Relaxed structures from a DFT study of the reaction SiH3CH3(g) → SiH2CH3* + H* (dissociative adsorption) at the two atoms of one dimer (bare Si and bare Si) on clean Si(001)-2×1, with one Ga atom in the nearest like top site that isn't bonded to the site

They can include metastable forms and reference structures, such as a clean host or a free molecule. Learned potentials proposed many of the starting structures, and made any amorphous part.

A slab (CGaH38Si112, net moment 1 μB), relaxed in r2SCAN+rVV10 with the first 64 atoms held:
152
Lattice="15.3748 0 0 0 15.3748 0 0 0 27.5" pbc="T T F"
H 1.922 0.789 6
H 5.766 0.789 6
H 9.609 0.789 6
H 13.453 0.789 6
H 1.922 3.055 6
H 5.766 3.055 6
H 9.609 3.055 6
H 13.453 3.055 6
H 1.922 4.633 6
H 5.766 4.633 6
H 9.609 4.633 6
H 13.453 4.633 6
H 1.922 6.899 6
H 5.766 6.899 6
H 9.609 6.899 6
H 13.453 6.899 6
H 1.922 8.476 6
H 5.766 8.476 6
H 9.609 8.476 6
H 13.453 8.476 6
H 1.922 10.742 6
H 5.766 10.742 6
H 9.609 10.742 6
H 13.453 10.742 6
H 1.922 12.32 6
H 5.766 12.32 6
H 9.609 12.32 6
H 13.453 12.32 6
H 1.922 14.586 6
H 5.766 14.586 6
H 9.609 14.586 6
H 13.453 14.586 6
Si 1.922 1.922 6.968
Si 5.766 1.922 6.968
Si 9.609 1.922 6.968
Si 13.453 1.922 6.968
Si 1.922 5.766 6.968
Si 5.766 5.766 6.968
Si 9.609 5.766 6.968
Si 13.453 5.766 6.968
Si 1.922 9.609 6.968
Si 5.766 9.609 6.968
Si 9.609 9.609 6.968
Si 13.453 9.609 6.968
Si 1.922 13.453 6.968
Si 5.766 13.453 6.968
Si 9.609 13.453 6.968
Si 13.453 13.453 6.968
Si 0 1.922 8.327
Si 3.844 1.922 8.327
Si 7.687 1.922 8.327
Si 11.531 1.922 8.327
Si 0 5.766 8.327
Si 3.844 5.766 8.327
Si 7.687 5.766 8.327
Si 11.531 5.766 8.327
Si 0 9.609 8.327
Si 3.844 9.609 8.327
Si 7.687 9.609 8.327
Si 11.531 9.609 8.327
Si 0 13.453 8.327
Si 3.844 13.453 8.327
Si 7.687 13.453 8.327
Si 11.531 13.453 8.327
Si 7.678 0.001 9.691
Si 11.584 0.003 9.69
Si 3.876 3.845 9.69
Si 7.643 3.844 9.694
Si 11.55 3.843 9.688
Si 15.318 3.843 9.677
Si 3.898 7.692 9.673
Si 7.657 7.685 9.681
Si 11.572 7.684 9.687
Si 15.358 7.69 9.681
Si 3.87 11.53 9.689
Si 7.629 11.531 9.686
Si 11.548 11.534 9.682
Si 15.318 11.533 9.677
Si 3.897 15.368 9.671
Si 15.354 15.373 9.684
Si 1.899 3.841 10.933
Si 1.95 7.69 10.938
Si 1.896 11.53 10.937
Si 9.586 11.536 10.947
Si 1.949 15.371 10.938
Si 9.638 0.021 10.976
Si 9.597 3.846 10.972
Si 9.614 7.671 10.953
Si 13.478 -0.001 11.139
Si 13.435 3.838 11.133
Si 5.772 7.7 11.128
Si 13.474 7.692 11.122
Si 13.431 11.542 11.127
Si 5.778 15.355 11.115
Si 5.757 3.853 11.155
Si 5.746 11.519 11.154
Si 1.919 1.92 12.263
Si 9.634 1.944 12.325
Si 1.924 5.762 12.257
Si 9.56 5.759 12.308
Si 1.926 9.611 12.268
Si 9.541 9.604 12.251
Si 1.923 13.45 12.265
Si 9.608 13.455 12.288
Si 5.734 1.89 12.509
Si 13.458 1.916 12.545
Si 5.767 5.797 12.545
Si 13.47 5.777 12.521
Si 13.471 9.616 12.519
Si 5.765 13.45 12.549
Si 5.791 9.6 12.569
Si 13.453 13.451 12.551
Si 11.419 9.609 13.721
Si 3.731 1.807 13.795
Si 7.722 1.861 13.783
Si 11.459 1.868 13.827
Si 0.106 2.032 13.796
Si 0.11 5.658 13.785
Si 11.448 5.734 13.759
Si 3.738 5.882 13.791
Si 7.749 5.942 13.838
Si 3.747 9.501 13.801
Si 7.822 9.589 13.832
Si 0.107 9.724 13.799
Si 0.108 13.347 13.8
Si 7.781 13.319 13.827
Si 3.737 13.557 13.802
Si 11.434 13.563 13.824
Si 0.991 0.004 14.533
Si 2.863 3.847 14.523
Si 0.99 7.69 14.518
Si 2.858 11.526 14.537
Si 10.462 11.573 14.535
Si 8.732 15.303 14.523
Ga 8.541 3.889 14.705
Si 10.497 7.679 14.694
Si 10.937 3.826 15.004
Si 8.258 11.475 15.223
Si 10.946 0.017 15.252
Si 0.635 3.848 15.25
Si 3.205 7.689 15.255
Si 8.207 7.755 15.301
Si 0.63 11.536 15.264
Si 3.213 15.372 15.26
H 13.562 7.302 15.95
H 11.21 7.71 16.345
H 13.022 10.241 16.456
Si 12.63 7.856 16.959
C 12.914 9.64 17.36
H 13.839 9.742 17.934
H 12.094 10.045 17.956
H 12.535 6.973 18.144

A slab (CGaH38Si112, net moment 1 μB), relaxed in r2SCAN+rVV10 with the first 64 atoms held:
152
Lattice="15.3748 0 0 0 15.3748 0 0 0 27.5" pbc="T T F"
H 1.922 0.789 6
H 5.766 0.789 6
H 9.609 0.789 6
H 13.453 0.789 6
H 1.922 3.055 6
H 5.766 3.055 6
H 9.609 3.055 6
H 13.453 3.055 6
H 1.922 4.633 6
H 5.766 4.633 6
H 9.609 4.633 6
H 13.453 4.633 6
H 1.922 6.899 6
H 5.766 6.899 6
H 9.609 6.899 6
H 13.453 6.899 6
H 1.922 8.476 6
H 5.766 8.476 6
H 9.609 8.476 6
H 13.453 8.476 6
H 1.922 10.742 6
H 5.766 10.742 6
H 9.609 10.742 6
H 13.453 10.742 6
H 1.922 12.32 6
H 5.766 12.32 6
H 9.609 12.32 6
H 13.453 12.32 6
H 1.922 14.586 6
H 5.766 14.586 6
H 9.609 14.586 6
H 13.453 14.586 6
Si 1.922 1.922 6.968
Si 5.766 1.922 6.968
Si 9.609 1.922 6.968
Si 13.453 1.922 6.968
Si 1.922 5.766 6.968
Si 5.766 5.766 6.968
Si 9.609 5.766 6.968
Si 13.453 5.766 6.968
Si 1.922 9.609 6.968
Si 5.766 9.609 6.968
Si 9.609 9.609 6.968
Si 13.453 9.609 6.968
Si 1.922 13.453 6.968
Si 5.766 13.453 6.968
Si 9.609 13.453 6.968
Si 13.453 13.453 6.968
Si 0 1.922 8.327
Si 3.844 1.922 8.327
Si 7.687 1.922 8.327
Si 11.531 1.922 8.327
Si 0 5.766 8.327
Si 3.844 5.766 8.327
Si 7.687 5.766 8.327
Si 11.531 5.766 8.327
Si 0 9.609 8.327
Si 3.844 9.609 8.327
Si 7.687 9.609 8.327
Si 11.531 9.609 8.327
Si 0 13.453 8.327
Si 3.844 13.453 8.327
Si 7.687 13.453 8.327
Si 11.531 13.453 8.327
Si 7.676 0.001 9.69
Si 11.583 0.003 9.69
Si 3.876 3.845 9.691
Si 7.644 3.844 9.694
Si 11.551 3.843 9.688
Si 15.319 3.843 9.677
Si 3.899 7.692 9.673
Si 7.656 7.686 9.681
Si 11.572 7.684 9.687
Si 15.358 7.69 9.681
Si 3.871 11.53 9.689
Si 7.628 11.531 9.686
Si 11.548 11.535 9.682
Si 15.318 11.533 9.677
Si 3.896 15.368 9.671
Si 15.354 15.372 9.684
Si 1.899 3.843 10.934
Si 1.95 7.69 10.939
Si 1.896 11.531 10.937
Si 9.585 11.537 10.946
Si 1.949 15.372 10.939
Si 9.636 0.022 10.975
Si 9.598 3.847 10.971
Si 9.613 7.674 10.953
Si 13.437 3.837 11.132
Si 5.772 7.7 11.128
Si 13.474 7.692 11.121
Si 13.431 11.542 11.126
Si 5.777 15.354 11.115
Si 13.478 15.373 11.14
Si 5.758 3.853 11.156
Si 5.747 11.518 11.156
Si 1.918 1.922 12.262
Si 9.635 1.945 12.325
Si 1.923 5.764 12.26
Si 9.561 5.76 12.306
Si 1.926 9.612 12.267
Si 9.545 9.607 12.252
Si 1.921 13.45 12.265
Si 9.608 13.458 12.288
Si 5.734 1.889 12.508
Si 13.458 1.915 12.546
Si 5.768 5.798 12.546
Si 13.472 5.775 12.519
Si 13.472 9.617 12.518
Si 5.793 9.598 12.573
Si 5.765 13.45 12.55
Si 13.453 13.45 12.551
Si 11.424 9.61 13.725
Si 3.731 1.807 13.794
Si 7.722 1.859 13.782
Si 11.46 1.869 13.829
Si 0.107 2.03 13.795
Si 0.108 5.655 13.789
Si 11.449 5.729 13.753
Si 3.739 5.881 13.792
Si 7.753 5.939 13.84
Si 3.747 9.501 13.801
Si 7.827 9.589 13.836
Si 0.107 9.723 13.798
Si 0.106 13.344 13.802
Si 7.781 13.318 13.827
Si 3.735 13.555 13.802
Si 11.434 13.561 13.823
Si 0.99 0 14.532
Si 2.864 3.847 14.524
Si 0.985 7.688 14.52
Si 2.855 11.525 14.538
Si 10.466 11.571 14.541
Si 8.733 15.302 14.522
Ga 8.545 3.885 14.703
Si 10.509 7.677 14.688
Si 10.94 3.827 15.009
Si 8.26 11.476 15.224
Si 10.947 0.016 15.251
Si 0.635 3.845 15.253
Si 3.201 7.689 15.253
Si 8.222 7.751 15.3
Si 0.625 11.531 15.266
Si 3.212 15.372 15.259
H 13.386 6.5 16.318
H 11.29 7.698 16.343
H 13.348 8.94 16.421
Si 12.733 7.687 16.917
C 12.556 7.607 18.76
H 12.026 6.703 19.062
H 12.015 8.474 19.138
H 13.547 7.593 19.22

A slab (CGaH38Si112, net moment 1 μB), relaxed in r2SCAN+rVV10 with the first 64 atoms held:
152
Lattice="15.3748 0 0 0 15.3748 0 0 0 27.5" pbc="T T F"
H 1.922 0.789 6
H 5.766 0.789 6
H 9.609 0.789 6
H 13.453 0.789 6
H 1.922 3.055 6
H 5.766 3.055 6
H 9.609 3.055 6
H 13.453 3.055 6
H 1.922 4.633 6
H 5.766 4.633 6
H 9.609 4.633 6
H 13.453 4.633 6
H 1.922 6.899 6
H 5.766 6.899 6
H 9.609 6.899 6
H 13.453 6.899 6
H 1.922 8.476 6
H 5.766 8.476 6
H 9.609 8.476 6
H 13.453 8.476 6
H 1.922 10.742 6
H 5.766 10.742 6
H 9.609 10.742 6
H 13.453 10.742 6
H 1.922 12.32 6
H 5.766 12.32 6
H 9.609 12.32 6
H 13.453 12.32 6
H 1.922 14.586 6
H 5.766 14.586 6
H 9.609 14.586 6
H 13.453 14.586 6
Si 1.922 1.922 6.968
Si 5.766 1.922 6.968
Si 9.609 1.922 6.968
Si 13.453 1.922 6.968
Si 1.922 5.766 6.968
Si 5.766 5.766 6.968
Si 9.609 5.766 6.968
Si 13.453 5.766 6.968
Si 1.922 9.609 6.968
Si 5.766 9.609 6.968
Si 9.609 9.609 6.968
Si 13.453 9.609 6.968
Si 1.922 13.453 6.968
Si 5.766 13.453 6.968
Si 9.609 13.453 6.968
Si 13.453 13.453 6.968
Si 0 1.922 8.327
Si 3.844 1.922 8.327
Si 7.687 1.922 8.327
Si 11.531 1.922 8.327
Si 0 5.766 8.327
Si 3.844 5.766 8.327
Si 7.687 5.766 8.327
Si 11.531 5.766 8.327
Si 0 9.609 8.327
Si 3.844 9.609 8.327
Si 7.687 9.609 8.327
Si 11.531 9.609 8.327
Si 0 13.453 8.327
Si 3.844 13.453 8.327
Si 7.687 13.453 8.327
Si 11.531 13.453 8.327
Si 7.676 0 9.69
Si 11.583 0.002 9.689
Si 3.867 3.844 9.687
Si 7.639 3.844 9.688
Si 11.548 3.844 9.688
Si 15.31 3.844 9.677
Si 3.903 7.692 9.675
Si 7.677 7.688 9.69
Si 11.583 7.685 9.69
Si 15.358 7.69 9.679
Si 3.861 11.531 9.688
Si 7.62 11.531 9.681
Si 11.545 11.531 9.685
Si 15.312 11.531 9.68
Si 3.903 15.37 9.675
Si 15.356 15.371 9.677
Si 1.891 3.845 10.932
Si 1.951 7.691 10.934
Si 1.89 11.53 10.942
Si 9.574 11.531 10.938
Si 1.949 15.367 10.93
Si 9.634 0.016 10.974
Si 9.588 3.844 10.964
Si 9.635 7.672 10.974
Si 5.751 3.844 11.141
Si 13.432 3.844 11.137
Si 5.786 7.704 11.126
Si 13.485 7.691 11.129
Si 5.738 11.531 11.147
Si 13.427 11.531 11.135
Si 5.787 15.358 11.126
Si 13.484 15.37 11.128
Si 1.913 1.916 12.248
Si 9.634 1.94 12.314
Si 9.634 5.749 12.315
Si 1.919 5.768 12.257
Si 1.923 9.607 12.268
Si 9.609 9.615 12.276
Si 9.609 13.448 12.275
Si 1.921 13.453 12.269
Si 5.748 1.9 12.522
Si 13.462 1.909 12.53
Si 5.748 5.789 12.524
Si 13.463 5.777 12.532
Si 13.459 9.611 12.539
Si 13.458 13.451 12.54
Si 5.77 9.612 12.56
Si 5.77 13.451 12.56
Si 3.722 1.807 13.771
Si 7.748 1.893 13.799
Si 11.464 1.86 13.805
Si 0.105 2.024 13.787
Si 0.106 5.66 13.79
Si 7.747 5.797 13.799
Si 11.464 5.826 13.805
Si 3.731 5.883 13.787
Si 3.737 9.505 13.807
Si 11.439 9.513 13.8
Si 0.105 9.714 13.801
Si 7.796 9.749 13.825
Si 0.103 13.347 13.803
Si 7.797 13.314 13.825
Si 11.438 13.549 13.798
Si 3.736 13.562 13.807
Si 0.99 0.001 14.535
Si 2.845 3.846 14.498
Si 0.985 7.684 14.539
Si 8.737 7.756 14.515
Si 2.841 11.534 14.537
Si 10.556 11.531 14.546
Si 8.738 15.307 14.516
Ga 8.638 3.846 14.864
Si 11.041 3.843 14.976
Si 10.953 0.006 15.227
Si 0.63 3.841 15.245
Si 10.95 7.681 15.226
Si 3.218 0.011 15.261
Si 3.214 7.686 15.263
Si 0.617 11.53 15.262
Si 8.331 11.531 15.296
H 5.299 3.278 15.941
H 8.127 3.933 16.714
H 5.23 4.736 16.948
C 5.4 3.657 16.961
H 7.41 1.808 17.568
H 4.626 3.189 17.574
Si 7.09 3.252 17.607
H 7.365 3.82 18.947
